Relaxed structures: Cmcm ZrSi2(010) on P63mc BeO(10-10)

5 cells of ZrSi2(010) on 6 of BeO(10-10), with [101] along [1-210]; the film is strained by +3.5% and +0.9% in the plane and −1.3% along its normal. The learned potential PET-MAD placed the film on the substrate, for up to three pairs of terminations. DFT then relaxed up to 6 Å on each side of the interface, with the rest of the substrate held and the rest of the film rigid, and the same atoms of each slab alone.

The interface (84 Be, 84 O, 40 Si and 20 Zr atoms), relaxed in r2SCAN+rVV10:
228
Lattice="-5.3774 0 0 -2.6887 -13.0987 0 0 0 43.2" pbc="T T F"
O -5.379 -10.356 7.041
O -2.69 -10.356 7.041
O -5.379 -5.989 7.041
O -2.69 -5.989 7.041
O -5.379 -1.623 7.041
O -2.69 -1.623 7.041
Be -5.379 -8.872 7.264
Be -2.69 -8.872 7.264
Be -5.379 -4.506 7.264
Be -2.69 -4.506 7.264
Be -5.379 -0.14 7.264
Be -2.69 -0.14 7.264
O -6.724 -12.56 7.741
O -4.035 -12.56 7.741
Be -6.723 -10.902 7.675
Be -4.034 -10.902 7.675
O -6.724 -8.194 7.741
O -4.035 -8.194 7.741
Be -4.034 -6.535 7.675
Be -1.345 -6.535 7.675
O -4.035 -3.828 7.741
O -1.346 -3.828 7.741
Be -4.034 -2.169 7.675
Be -1.345 -2.169 7.675
O -6.723 -10.377 9.333
O -4.034 -10.377 9.333
O -4.034 -6.01 9.333
O -1.345 -6.01 9.333
O -4.034 -1.644 9.333
O -1.345 -1.644 9.333
Be -6.722 -8.747 9.364
Be -4.033 -8.747 9.364
Be -4.033 -4.381 9.364
Be -1.344 -4.381 9.364
Be -4.033 -0.015 9.364
Be -1.344 -0.015 9.364
O -5.377 -12.562 10.092
O -2.689 -12.562 10.092
Be -5.378 -10.906 10.085
Be -2.689 -10.906 10.085
O -5.377 -8.195 10.092
O -2.689 -8.195 10.092
Be -5.378 -6.539 10.085
Be -2.689 -6.539 10.085
O -5.377 -3.829 10.092
O -2.689 -3.829 10.092
Be -5.378 -2.173 10.085
Be -2.689 -2.173 10.085
O -5.377 -10.383 11.646
O -2.689 -10.383 11.646
Be -5.377 -8.733 11.646
Be -2.689 -8.733 11.646
O -5.377 -6.016 11.646
O -2.689 -6.016 11.646
Be -5.377 -4.366 11.646
Be -2.689 -4.366 11.646
O -5.377 -1.65 11.646
O -2.689 -1.65 11.646
Be -2.689 0 11.646
Be 0 0 11.646
O -6.722 -12.566 12.422
O -4.033 -12.566 12.422
Be -6.722 -10.916 12.422
Be -4.033 -10.916 12.422
O -6.722 -8.2 12.422
O -4.033 -8.2 12.422
Be -4.033 -6.549 12.422
Be -1.344 -6.549 12.422
O -4.033 -3.833 12.422
O -1.344 -3.833 12.422
Be -4.033 -2.183 12.422
Be -1.344 -2.183 12.422
O -6.722 -10.383 13.975
O -4.033 -10.383 13.975
Be -6.722 -8.733 13.975
Be -4.033 -8.733 13.975
O -4.033 -6.016 13.975
O -1.344 -6.016 13.975
Be -4.033 -4.366 13.975
Be -1.344 -4.366 13.975
O -4.033 -1.65 13.975
O -1.344 -1.65 13.975
Be -4.033 0 13.975
Be -1.344 0 13.975
O -5.377 -12.566 14.751
O -2.689 -12.566 14.751
Be -5.377 -10.916 14.751
Be -2.689 -10.916 14.751
O -5.377 -8.2 14.751
O -2.689 -8.2 14.751
Be -5.377 -6.549 14.751
Be -2.689 -6.549 14.751
O -5.377 -3.833 14.751
O -2.689 -3.833 14.751
Be -5.377 -2.183 14.751
Be -2.689 -2.183 14.751
O -5.377 -10.383 16.303
O -2.689 -10.383 16.303
Be -5.377 -8.733 16.303
Be -2.689 -8.733 16.303
O -5.377 -6.016 16.303
O -2.689 -6.016 16.303
Be -5.377 -4.366 16.303
Be -2.689 -4.366 16.303
O -5.377 -1.65 16.303
O -2.689 -1.65 16.303
Be -2.689 0 16.303
Be 0 0 16.303
O -6.722 -12.566 17.079
O -4.033 -12.566 17.079
Be -6.722 -10.916 17.079
Be -4.033 -10.916 17.079
O -6.722 -8.2 17.079
O -4.033 -8.2 17.079
Be -4.033 -6.549 17.079
Be -1.344 -6.549 17.079
O -4.033 -3.833 17.079
O -1.344 -3.833 17.079
Be -4.033 -2.183 17.079
Be -1.344 -2.183 17.079
O -6.724 -10.379 18.618
O -4.028 -10.378 18.614
Be -6.731 -8.728 18.622
Be -4.02 -8.727 18.62
O -4.03 -1.652 18.635
O -1.352 -1.652 18.633
Be -4.039 -0.001 18.644
Be -1.342 -0.001 18.642
O -4.017 -6.011 18.654
O -1.357 -6.011 18.655
Be -4.023 -4.353 18.653
Be -1.354 -4.353 18.654
O -5.375 -8.192 19.332
O -5.377 -12.563 19.403
O -2.693 -12.559 19.411
Be -5.372 -10.932 19.35
Be -2.692 -10.928 19.378
O -2.687 -8.183 19.411
Be -5.375 -6.551 19.391
Be -2.686 -6.566 19.408
O -5.377 -3.827 19.387
Be -5.384 -2.18 19.393
Be -2.687 -2.19 19.41
O -2.689 -3.841 19.453
Be -5.373 -8.749 20.843
O -5.369 -10.387 20.892
O -2.689 -10.385 20.936
O -5.371 -6.017 20.943
O -5.385 -1.605 20.94
Be -2.698 -13.071 21.044
Be -5.381 -13.037 21.005
Be -2.683 -8.748 21.026
Be -5.381 -4.358 20.96
O -2.696 -1.601 20.991
Be -2.685 -4.335 21.127
O -2.684 -6.013 21.246
Be -6.694 -10.947 21.563
Be -4.06 -10.936 21.647
O -6.652 -8.244 21.632
O -4.09 -8.235 21.632
Be -4.053 -2.204 21.606
O -6.73 -12.495 21.746
Be -6.632 -6.675 21.721
Be -4.107 -6.67 21.713
O -4.09 -3.754 21.711
O -1.289 -3.771 21.702
Be -1.339 -2.205 21.693
O -4.039 -12.516 21.774
Zr -5.307 -8.667 23.672
Zr -5.36 -3.472 23.816
Zr -2.642 -11.399 24.039
Si -5.35 -6.089 24.022
Zr -2.573 -0.717 23.965
Zr -2.655 -5.989 24.051
Si -5.321 -11.199 24.492
Si -2.626 -8.7 24.476
Si -5.281 -0.911 24.487
Si -2.647 -3.339 24.564
Si -6.586 -7.317 25.948
Si -4.05 -4.735 26.014
Si -6.641 -12.592 26.081
Si -3.973 -9.953 26.079
Si -1.265 -2.089 26.119
Zr -3.96 -12.576 26.891
Zr -6.629 -9.94 26.871
Zr -3.972 -7.345 26.864
Zr -1.293 -4.707 26.881
Zr -3.969 -2.105 26.891
Si -5.311 -11.267 28.992
Si -2.622 -11.263 28.986
Si -5.311 -8.644 28.986
Si -2.622 -8.648 28.992
Si -5.311 -6.028 28.992
Si -2.622 -6.024 28.986
Si -5.311 -3.404 28.986
Si -2.622 -3.408 28.992
Si -5.311 -0.788 28.992
Si -2.622 -0.784 28.986
Zr -6.659 -12.575 31.106
Zr -3.97 -9.955 31.106
Zr -6.659 -7.335 31.106
Zr -3.97 -4.715 31.106
Zr -1.281 -2.096 31.106
Si -3.968 -12.575 31.879
Si -6.656 -9.955 31.879
Si -3.968 -7.335 31.879
Si -1.279 -4.715 31.879
Si -3.968 -2.096 31.879
Si -2.626 -11.27 33.421
Si -5.314 -8.651 33.421
Si -2.626 -6.031 33.421
Si -5.314 -3.411 33.421
Si -2.626 -0.791 33.421
Zr -5.316 -11.272 34.14
Zr -2.627 -8.652 34.14
Zr -5.316 -6.032 34.14
Zr -2.627 -3.413 34.14
Zr -5.316 -0.793 34.14
Si -6.651 -12.585 36.282
Si -3.973 -12.576 36.286
Si -6.662 -9.957 36.286
Si -3.962 -9.966 36.282
Si -6.651 -7.346 36.282
Si -3.973 -7.337 36.286
Si -3.962 -4.726 36.282
Si -1.284 -4.717 36.286
Si -3.973 -2.098 36.286
Si -1.274 -2.107 36.282

The strained slab of Cmcm ZrSi2(010) alone (40 Si and 20 Zr atoms), relaxed in r2SCAN+rVV10:
60
Lattice="-5.3774 0 0 -2.6887 -13.0987 0 0 0 25.6" pbc="T T F"
Zr -2.628 -11.246 6.635
Zr -5.316 -8.626 6.635
Zr -2.628 -6.006 6.635
Zr -5.316 -3.387 6.635
Zr -2.628 -0.767 6.635
Si -5.317 -11.246 6.956
Si -2.628 -8.626 6.956
Si -5.317 -6.006 6.956
Si -2.628 -3.387 6.956
Si -5.317 -0.767 6.956
Si -6.661 -12.556 8.671
Si -3.973 -9.936 8.671
Si -6.661 -7.317 8.671
Si -3.973 -4.697 8.671
Si -1.284 -2.077 8.671
Zr -3.973 -12.556 9.53
Zr -6.661 -9.937 9.53
Zr -3.973 -7.317 9.53
Zr -1.284 -4.697 9.53
Zr -3.973 -2.077 9.53
Si -5.316 -11.249 11.634
Si -2.628 -11.245 11.628
Si -5.317 -8.625 11.628
Si -2.628 -8.629 11.634
Si -5.316 -6.009 11.634
Si -2.628 -6.005 11.628
Si -5.317 -3.386 11.628
Si -2.628 -3.39 11.634
Si -5.316 -0.77 11.634
Si -2.628 -0.766 11.628
Zr -6.664 -12.556 13.748
Zr -3.976 -9.936 13.748
Zr -6.664 -7.317 13.748
Zr -3.976 -4.697 13.748
Zr -1.287 -2.077 13.748
Si -3.973 -12.556 14.521
Si -6.662 -9.936 14.521
Si -3.973 -7.317 14.521
Si -1.285 -4.697 14.521
Si -3.973 -2.077 14.521
Si -2.631 -11.252 16.063
Si -5.32 -8.632 16.063
Si -2.631 -6.012 16.063
Si -5.32 -3.393 16.063
Si -2.631 -0.773 16.063
Zr -5.322 -11.253 16.781
Zr -2.633 -8.633 16.781
Zr -5.322 -6.014 16.781
Zr -2.633 -3.394 16.781
Zr -5.322 -0.774 16.781
Si -6.657 -12.567 18.924
Si -3.979 -12.558 18.928
Si -6.667 -9.938 18.928
Si -3.968 -9.947 18.924
Si -6.657 -7.328 18.924
Si -3.979 -7.319 18.928
Si -3.968 -4.708 18.924
Si -1.29 -4.699 18.928
Si -3.979 -2.079 18.928
Si -1.28 -2.088 18.924

The interface (84 Be, 84 O, 40 Si and 20 Zr atoms), relaxed in r2SCAN+rVV10:
228
Lattice="-5.3774 0 0 -2.6887 -13.0987 0 0 0 43.2" pbc="T T F"
O -5.379 -10.356 6.915
O -2.69 -10.356 6.915
O -5.379 -5.989 6.915
O -2.69 -5.989 6.915
O -5.379 -1.623 6.915
O -2.69 -1.623 6.915
Be -5.379 -8.872 7.138
Be -2.69 -8.872 7.138
Be -5.379 -4.506 7.138
Be -2.69 -4.506 7.138
Be -5.379 -0.14 7.138
Be -2.69 -0.14 7.138
Be -6.723 -10.902 7.549
Be -4.034 -10.902 7.549
Be -4.034 -6.535 7.549
Be -1.345 -6.535 7.549
Be -4.034 -2.169 7.549
Be -1.345 -2.169 7.549
O -6.724 -12.56 7.615
O -4.035 -12.56 7.615
O -6.724 -8.194 7.615
O -4.035 -8.194 7.615
O -4.035 -3.828 7.615
O -1.346 -3.828 7.615
O -6.723 -10.377 9.207
O -4.034 -10.377 9.207
Be -6.722 -8.747 9.238
Be -4.033 -8.747 9.238
O -4.034 -6.01 9.207
O -1.345 -6.01 9.207
Be -4.033 -4.381 9.238
Be -1.344 -4.381 9.238
O -4.034 -1.644 9.207
O -1.345 -1.644 9.207
Be -4.033 -0.015 9.238
Be -1.344 -0.015 9.238
O -5.377 -12.562 9.966
O -2.689 -12.562 9.966
Be -5.378 -10.906 9.959
Be -2.689 -10.906 9.959
O -5.377 -8.195 9.966
O -2.689 -8.195 9.966
Be -5.378 -6.539 9.959
Be -2.689 -6.539 9.959
O -5.377 -3.829 9.966
O -2.689 -3.829 9.966
Be -5.378 -2.173 9.959
Be -2.689 -2.173 9.959
O -5.377 -10.383 11.52
O -2.689 -10.383 11.52
Be -5.377 -8.733 11.52
Be -2.689 -8.733 11.52
O -5.377 -6.016 11.52
O -2.689 -6.016 11.52
Be -5.377 -4.366 11.52
Be -2.689 -4.366 11.52
O -5.377 -1.65 11.52
O -2.689 -1.65 11.52
Be -2.689 0 11.52
Be 0 0 11.52
O -6.722 -12.566 12.297
O -4.033 -12.566 12.297
Be -6.722 -10.916 12.297
Be -4.033 -10.916 12.297
O -6.722 -8.2 12.297
O -4.033 -8.2 12.297
Be -4.033 -6.549 12.297
Be -1.344 -6.549 12.297
O -4.033 -3.833 12.297
O -1.344 -3.833 12.297
Be -4.033 -2.183 12.297
Be -1.344 -2.183 12.297
O -6.722 -10.383 13.849
O -4.033 -10.383 13.849
Be -6.722 -8.733 13.849
Be -4.033 -8.733 13.849
O -4.033 -6.016 13.849
O -1.344 -6.016 13.849
Be -4.033 -4.366 13.849
Be -1.344 -4.366 13.849
O -4.033 -1.65 13.849
O -1.344 -1.65 13.849
Be -4.033 0 13.849
Be -1.344 0 13.849
O -5.377 -12.566 14.625
O -2.689 -12.566 14.625
Be -5.377 -10.916 14.625
Be -2.689 -10.916 14.625
O -5.377 -8.2 14.625
O -2.689 -8.2 14.625
Be -5.377 -6.549 14.625
Be -2.689 -6.549 14.625
O -5.377 -3.833 14.625
O -2.689 -3.833 14.625
Be -5.377 -2.183 14.625
Be -2.689 -2.183 14.625
O -5.377 -10.383 16.177
O -2.689 -10.383 16.177
Be -5.377 -8.733 16.177
Be -2.689 -8.733 16.177
O -5.377 -6.016 16.177
O -2.689 -6.016 16.177
Be -5.377 -4.366 16.177
Be -2.689 -4.366 16.177
O -5.377 -1.65 16.177
O -2.689 -1.65 16.177
Be -2.689 0 16.177
Be 0 0 16.177
O -6.722 -12.566 16.954
O -4.033 -12.566 16.954
Be -6.722 -10.916 16.954
Be -4.033 -10.916 16.954
O -6.722 -8.2 16.954
O -4.033 -8.2 16.954
Be -4.033 -6.549 16.954
Be -1.344 -6.549 16.954
O -4.033 -3.833 16.954
O -1.344 -3.833 16.954
Be -4.033 -2.183 16.954
Be -1.344 -2.183 16.954
Be -6.722 -13.093 18.515
Be -4.033 -13.095 18.523
O -6.721 -10.387 18.507
O -4.034 -10.39 18.515
Be -6.722 -8.731 18.512
Be -4.033 -8.735 18.518
O -4.033 -6.015 18.49
O -1.345 -6.016 18.5
Be -4.033 -4.363 18.494
Be -1.344 -4.366 18.503
O -1.345 -1.65 18.518
O -4.033 -1.646 18.512
Be -5.369 -6.569 19.24
Be -2.698 -6.568 19.24
O -5.382 -12.569 19.299
O -2.684 -12.568 19.3
Be -5.386 -10.917 19.276
Be -2.68 -10.916 19.276
O -5.381 -8.198 19.268
O -2.686 -8.197 19.268
O -5.374 -3.828 19.267
O -2.693 -3.828 19.267
Be -5.375 -2.183 19.278
Be -2.691 -2.183 19.279
O -5.389 -10.353 20.847
O -2.676 -10.354 20.847
O -5.357 -6.007 20.799
O -2.71 -6.008 20.799
Be -5.333 -4.383 20.821
Be -2.733 -4.384 20.821
Be -5.386 -8.69 20.905
Be -2.68 -8.691 20.906
O -5.369 -1.663 20.868
O -2.697 -1.662 20.868
Be -5.336 -0.007 20.892
Be -2.73 -0.006 20.893
Be -6.722 -6.567 21.381
O -4.032 -12.512 21.541
Be -4.033 -10.919 21.457
Be -4.034 -6.629 21.518
O -1.345 -3.878 21.523
O -6.722 -12.513 21.636
Be -6.721 -10.936 21.581
O -4.033 -8.192 21.559
O -6.722 -8.075 21.593
O -4.033 -3.858 21.593
Be -4.033 -2.287 21.575
Be -1.345 -2.25 21.573
Si -1.346 -4.314 23.346
Si -4.032 -12.354 23.411
Si -6.723 -9.699 23.896
Si -4.03 -7.026 24.013
Zr -4.034 -4.407 24.126
Si -4.035 -1.79 24.13
Zr -6.722 -12.292 24.163
Zr -4.033 -9.649 24.28
Zr -6.72 -7.085 24.259
Zr -1.345 -1.784 24.403
Si -5.383 -10.969 26.336
Si -2.684 -10.969 26.338
Si -5.362 -5.736 26.321
Si -2.707 -5.738 26.321
Si -5.383 -8.358 26.392
Si -2.685 -8.358 26.39
Si -2.721 -3.153 26.37
Si -5.344 -3.149 26.37
Si -5.349 -0.449 26.392
Si -2.721 -0.45 26.392
Zr -4.034 -12.285 28.497
Zr -6.723 -9.665 28.497
Zr -4.034 -7.045 28.497
Zr -1.345 -4.425 28.497
Zr -4.034 -1.806 28.497
Si -6.721 -12.285 29.269
Si -4.032 -9.665 29.269
Si -6.721 -7.045 29.269
Si -4.032 -4.426 29.269
Si -1.343 -1.806 29.269
Si -5.374 -10.976 30.795
Si -2.686 -8.356 30.795
Si -5.374 -5.736 30.795
Si -2.686 -3.117 30.795
Si -5.374 -0.497 30.795
Zr -2.686 -10.975 31.571
Zr -5.375 -8.355 31.571
Zr -2.686 -5.736 31.571
Zr -5.375 -3.116 31.571
Zr -2.686 -0.496 31.571
Si -6.719 -12.285 33.717
Si -4.029 -12.283 33.711
Si -6.717 -9.663 33.711
Si -4.031 -9.665 33.717
Si -6.719 -7.045 33.717
Si -4.029 -7.043 33.711
Si -4.031 -4.426 33.717
Si -1.34 -4.424 33.711
Si -4.029 -1.804 33.711
Si -1.342 -1.806 33.717
Zr -5.378 -10.979 35.817
Zr -2.689 -8.359 35.817
Zr -5.378 -5.74 35.817
Zr -2.689 -3.12 35.817
Zr -5.378 -0.5 35.817
Si -2.69 -10.98 36.309
Si -5.378 -8.36 36.309
Si -2.69 -5.741 36.309
Si -5.378 -3.121 36.309
Si -2.69 -0.501 36.309

The strained slab of Cmcm ZrSi2(010) alone (40 Si and 20 Zr atoms), relaxed in r2SCAN+rVV10:
60
Lattice="-5.3774 0 0 -2.6887 -13.0987 0 0 0 25.6" pbc="T T F"
Si -4.027 -12.655 6.548
Si -6.714 -10.035 6.541
Si -4.026 -7.415 6.548
Si -1.337 -4.796 6.545
Si -4.025 -2.176 6.544
Zr -6.715 -12.655 7.033
Zr -4.025 -10.035 7.033
Zr -6.715 -7.416 7.033
Zr -4.026 -4.796 7.032
Zr -1.337 -2.176 7.032
Si -5.37 -11.345 9.141
Si -2.682 -11.345 9.138
Si -5.37 -8.725 9.137
Si -2.682 -8.725 9.141
Si -5.37 -6.106 9.141
Si -2.681 -6.106 9.137
Si -5.37 -3.486 9.137
Si -2.681 -3.486 9.14
Si -5.37 -0.866 9.141
Si -2.681 -0.866 9.137
Zr -4.026 -12.655 11.264
Zr -6.715 -10.035 11.264
Zr -4.026 -7.415 11.264
Zr -1.337 -4.796 11.264
Zr -4.026 -2.176 11.264
Si -6.713 -12.655 12.036
Si -4.024 -10.035 12.036
Si -6.713 -7.415 12.036
Si -4.024 -4.796 12.036
Si -1.335 -2.176 12.036
Si -5.366 -11.346 13.562
Si -2.678 -8.726 13.562
Si -5.366 -6.107 13.562
Si -2.678 -3.487 13.562
Si -5.366 -0.867 13.562
Zr -2.678 -11.345 14.338
Zr -5.367 -8.725 14.338
Zr -2.678 -6.106 14.338
Zr -5.367 -3.486 14.338
Zr -2.678 -0.866 14.338
Si -6.711 -12.655 16.484
Si -4.021 -12.653 16.478
Si -6.709 -10.033 16.478
Si -4.023 -10.035 16.484
Si -6.711 -7.415 16.484
Si -4.021 -7.414 16.478
Si -4.023 -4.796 16.484
Si -1.332 -4.794 16.478
Si -4.021 -2.174 16.478
Si -1.334 -2.176 16.484
Zr -5.37 -11.349 18.584
Zr -2.681 -8.73 18.584
Zr -5.37 -6.11 18.584
Zr -2.681 -3.49 18.584
Zr -5.37 -0.87 18.584
Si -2.682 -11.35 19.076
Si -5.37 -8.73 19.076
Si -2.682 -6.111 19.076
Si -5.37 -3.491 19.076
Si -2.682 -0.871 19.076

The interface (84 Be, 84 O, 40 Si and 20 Zr atoms), relaxed in r2SCAN+rVV10:
228
Lattice="-5.3774 0 0 -2.6887 -13.0987 0 0 0 43.2" pbc="T T F"
O -5.379 -10.356 7.067
O -2.69 -10.356 7.067
O -5.379 -5.989 7.067
O -2.69 -5.989 7.067
O -5.379 -1.623 7.067
O -2.69 -1.623 7.067
Be -5.379 -8.872 7.29
Be -2.69 -8.872 7.29
Be -5.379 -4.506 7.29
Be -2.69 -4.506 7.29
Be -5.379 -0.14 7.29
Be -2.69 -0.14 7.29
Be -6.723 -10.902 7.701
Be -4.034 -10.902 7.701
Be -4.034 -6.535 7.701
Be -1.345 -6.535 7.701
Be -4.034 -2.169 7.701
Be -1.345 -2.169 7.701
O -6.724 -12.56 7.767
O -4.035 -12.56 7.767
O -6.724 -8.194 7.767
O -4.035 -8.194 7.767
O -4.035 -3.828 7.767
O -1.346 -3.828 7.767
O -6.723 -10.377 9.359
O -4.034 -10.377 9.359
Be -6.722 -8.747 9.39
Be -4.033 -8.747 9.39
O -4.034 -6.01 9.359
O -1.345 -6.01 9.359
Be -4.033 -4.381 9.39
Be -1.344 -4.381 9.39
O -4.034 -1.644 9.359
O -1.345 -1.644 9.359
Be -4.033 -0.015 9.39
Be -1.344 -0.015 9.39
O -5.377 -12.562 10.118
O -2.689 -12.562 10.118
Be -5.378 -10.906 10.111
Be -2.689 -10.906 10.111
O -5.377 -8.195 10.118
O -2.689 -8.195 10.118
Be -5.378 -6.539 10.111
Be -2.689 -6.539 10.111
O -5.377 -3.829 10.118
O -2.689 -3.829 10.118
Be -5.378 -2.173 10.111
Be -2.689 -2.173 10.111
O -5.377 -10.383 11.672
O -2.689 -10.383 11.672
Be -5.377 -8.733 11.672
Be -2.689 -8.733 11.672
O -5.377 -6.016 11.672
O -2.689 -6.016 11.672
Be -5.377 -4.366 11.672
Be -2.689 -4.366 11.672
O -5.377 -1.65 11.672
O -2.689 -1.65 11.672
Be -2.689 0 11.672
Be 0 0 11.672
O -6.722 -12.566 12.449
O -4.033 -12.566 12.449
Be -6.722 -10.916 12.449
Be -4.033 -10.916 12.449
O -6.722 -8.2 12.449
O -4.033 -8.2 12.449
Be -4.033 -6.549 12.449
Be -1.344 -6.549 12.449
O -4.033 -3.833 12.449
O -1.344 -3.833 12.449
Be -4.033 -2.183 12.449
Be -1.344 -2.183 12.449
O -6.722 -10.383 14.001
O -4.033 -10.383 14.001
Be -6.722 -8.733 14.001
Be -4.033 -8.733 14.001
O -4.033 -6.016 14.001
O -1.344 -6.016 14.001
Be -4.033 -4.366 14.001
Be -1.344 -4.366 14.001
O -4.033 -1.65 14.001
O -1.344 -1.65 14.001
Be -4.033 0 14.001
Be -1.344 0 14.001
O -5.377 -12.566 14.777
O -2.689 -12.566 14.777
Be -5.377 -10.916 14.777
Be -2.689 -10.916 14.777
O -5.377 -8.2 14.777
O -2.689 -8.2 14.777
Be -5.377 -6.549 14.777
Be -2.689 -6.549 14.777
O -5.377 -3.833 14.777
O -2.689 -3.833 14.777
Be -5.377 -2.183 14.777
Be -2.689 -2.183 14.777
O -5.377 -10.383 16.329
O -2.689 -10.383 16.329
Be -5.377 -8.733 16.329
Be -2.689 -8.733 16.329
O -5.377 -6.016 16.329
O -2.689 -6.016 16.329
Be -5.377 -4.366 16.329
Be -2.689 -4.366 16.329
O -5.377 -1.65 16.329
O -2.689 -1.65 16.329
Be -2.689 0 16.329
Be 0 0 16.329
O -6.722 -12.566 17.105
O -4.033 -12.566 17.105
Be -6.722 -10.916 17.105
Be -4.033 -10.916 17.105
O -6.722 -8.2 17.105
O -4.033 -8.2 17.105
Be -4.033 -6.549 17.105
Be -1.344 -6.549 17.105
O -4.033 -3.833 17.105
O -1.344 -3.833 17.105
Be -4.033 -2.183 17.105
Be -1.344 -2.183 17.105
O -4.031 -6.034 18.649
O -1.346 -6.034 18.649
Be -4.033 -4.366 18.636
Be -1.344 -4.366 18.636
O -4.032 -1.633 18.649
O -1.346 -1.632 18.649
Be -6.72 -13.095 18.67
Be -4.035 -13.095 18.67
O -6.722 -10.379 18.671
O -4.033 -10.379 18.671
Be -6.721 -8.73 18.683
Be -4.033 -8.73 18.683
O -5.378 -3.829 19.345
O -2.688 -3.83 19.345
Be -5.377 -10.905 19.45
Be -2.689 -10.902 19.449
Be -5.377 -6.548 19.416
Be -2.688 -6.547 19.424
Be -5.378 -2.201 19.393
Be -2.689 -2.202 19.403
O -5.378 -12.552 19.474
O -2.688 -12.548 19.471
O -5.377 -8.206 19.492
O -2.688 -8.205 19.494
O -5.377 -6.007 20.941
Be -5.378 -4.337 20.942
Be -2.688 -4.332 20.94
O -5.378 -10.364 21.02
O -2.687 -10.362 21.023
O -2.688 -6.002 20.964
O -5.377 -1.64 20.952
O -2.689 -1.649 20.979
Be -5.377 -0.042 21.006
Be -2.689 -0.05 21.02
Be -5.378 -8.71 21.077
Be -2.688 -8.705 21.083
O -4.031 -3.823 21.545
O -1.347 -3.82 21.547
Be -4.044 -2.298 21.633
Be -1.334 -2.295 21.634
Be -4.035 -6.413 21.715
Be -1.341 -6.414 21.713
O -6.713 -12.602 21.828
O -4.042 -12.6 21.825
Be -6.722 -10.922 21.785
Be -4.032 -10.92 21.787
O -6.726 -8.097 21.88
O -4.029 -8.099 21.878
Si -6.859 -13.016 23.692
Si -3.894 -13.015 23.685
Si -6.606 -7.946 23.764
Si -4.152 -7.947 23.756
Si -4.149 -5.463 23.943
Si -1.225 -5.451 23.942
Si -6.692 -10.473 24.008
Si -4.06 -10.474 24.002
Si -4.16 -2.363 24.027
Si -1.23 -2.347 24.032
Zr -2.69 -3.952 25.879
Zr -5.373 -11.843 25.968
Zr -2.691 -9.15 25.963
Zr -5.389 -6.595 26.169
Zr -5.359 -1.32 26.241
Si -2.678 -11.795 26.754
Si -5.384 -9.206 26.769
Si -2.691 -6.556 26.777
Si -5.375 -3.958 26.786
Si -2.682 -1.348 26.772
Si -6.719 -10.502 28.336
Si -4.03 -7.882 28.336
Si -1.342 -5.262 28.336
Si -4.03 -2.643 28.336
Si -1.342 -0.023 28.336
Zr -4.031 -10.501 29.112
Zr -6.72 -7.881 29.112
Zr -4.031 -5.262 29.112
Zr -1.342 -2.642 29.112
Zr -4.031 -0.022 29.112
Si -5.376 -11.809 31.226
Si -2.687 -11.813 31.231
Si -5.375 -9.193 31.231
Si -2.687 -9.19 31.226
Si -5.376 -6.57 31.226
Si -2.687 -6.574 31.231
Si -5.375 -3.954 31.231
Si -2.687 -3.95 31.226
Si -5.376 -1.33 31.226
Si -2.687 -1.334 31.231
Zr -6.722 -10.502 33.32
Zr -4.034 -7.882 33.32
Zr -1.345 -5.262 33.32
Zr -4.034 -2.643 33.32
Zr -1.345 -0.023 33.32
Si -4.033 -10.5 34.194
Si -6.722 -7.88 34.194
Si -4.033 -5.26 34.194
Si -1.344 -2.64 34.194
Si -4.033 -0.021 34.194
Si -5.376 -11.809 35.873
Si -2.687 -9.189 35.873
Si -5.376 -6.569 35.873
Si -2.687 -3.95 35.873
Si -5.376 -1.33 35.873
Zr -2.689 -11.809 36.187
Zr -5.378 -9.189 36.187
Zr -2.689 -6.57 36.187
Zr -5.378 -3.95 36.187
Zr -2.689 -1.33 36.187

The strained slab of Cmcm ZrSi2(010) alone (40 Si and 20 Zr atoms), relaxed in r2SCAN+rVV10:
60
Lattice="-5.3774 0 0 -2.6887 -13.0987 0 0 0 25.6" pbc="T T F"
Si -6.878 -10.31 6.605
Si -3.873 -10.312 6.622
Si -4.197 -5.489 6.624
Si -1.188 -5.492 6.609
Si -4.197 -2.503 6.655
Si -1.189 -2.508 6.668
Si -4.19 -0.136 6.679
Si -1.184 -0.141 6.668
Si -6.7 -7.896 6.766
Si -4.057 -7.895 6.76
Zr -5.379 -11.804 8.622
Zr -2.689 -3.971 8.596
Zr -2.686 -9.16 8.931
Zr -5.384 -6.615 8.943
Zr -5.378 -1.336 8.967
Si -2.692 -11.806 9.485
Si -5.37 -9.23 9.518
Si -2.699 -6.543 9.517
Si -5.377 -3.966 9.479
Si -2.689 -1.339 9.474
Si -6.723 -10.507 11.087
Si -4.034 -7.887 11.087
Si -1.345 -5.268 11.087
Si -4.034 -2.648 11.087
Si -1.345 -0.028 11.087
Zr -4.034 -10.506 11.864
Zr -6.723 -7.886 11.864
Zr -4.034 -5.267 11.864
Zr -1.346 -2.647 11.864
Zr -4.034 -0.027 11.864
Si -5.379 -11.814 13.977
Si -2.69 -11.818 13.983
Si -5.379 -9.199 13.983
Si -2.69 -9.195 13.977
Si -5.379 -6.575 13.977
Si -2.69 -6.579 13.983
Si -5.379 -3.959 13.983
Si -2.69 -3.955 13.977
Si -5.379 -1.335 13.977
Si -2.69 -1.339 13.983
Zr -6.726 -10.507 16.072
Zr -4.037 -7.887 16.072
Zr -1.348 -5.267 16.072
Zr -4.037 -2.648 16.072
Zr -1.348 -0.028 16.072
Si -4.036 -10.505 16.945
Si -6.725 -7.885 16.945
Si -4.036 -5.265 16.945
Si -1.347 -2.646 16.945
Si -4.036 -0.026 16.945
Si -5.379 -11.814 18.624
Si -2.69 -9.194 18.624
Si -5.379 -6.574 18.624
Si -2.69 -3.955 18.624
Si -5.379 -1.335 18.624
Zr -2.692 -11.814 18.939
Zr -5.381 -9.194 18.939
Zr -2.692 -6.575 18.939
Zr -5.381 -3.955 18.939
Zr -2.692 -1.335 18.939
